Relaxed structures: Fm-3m Li2Te(110) on P42/mnm SnO2(100)

1 cell of Li2Te(110) on 2 of SnO2(100), with [1-10] along [010]; the film is strained by +3.6% and −1.1% in the plane and −0.2% along its normal. The learned potential PET-MAD placed the film on the substrate, for up to three pairs of terminations. DFT then relaxed up to 6 Å on each side of the interface, with the rest of the substrate held and the rest of the film rigid, and the same atoms of each slab alone.

The strained slab of Fm-3m Li2Te(110) alone (16 Li and 8 Te atoms), relaxed in r2SCAN+rVV10:
24
Lattice="0 4.7519 0 -6.4097 0 0 0 0 30.24" pbc="T T F"
Te -3.203 1.229 7.106
Li -4.612 3.606 7.305
Li -1.795 3.605 7.306
Li -4.793 1.229 9.383
Li -1.611 1.23 9.382
Te -6.407 3.605 9.383
Te -3.2 1.23 11.689
Li -4.793 3.606 11.689
Li -1.607 3.605 11.69
Li -4.812 1.23 13.977
Li -1.588 1.23 13.976
Te -6.405 3.606 13.976
Te -3.2 1.23 16.263
Li -4.793 3.606 16.263
Li -1.607 3.605 16.265
Li -4.812 1.23 18.552
Li -1.588 1.23 18.55
Te -6.405 3.606 18.551
Te -3.202 1.229 20.847
Li -4.821 3.606 20.843
Li -1.594 3.603 20.837
Li -5.012 1.228 22.921
Li -1.397 1.23 22.919
Te -0.001 3.604 23.096
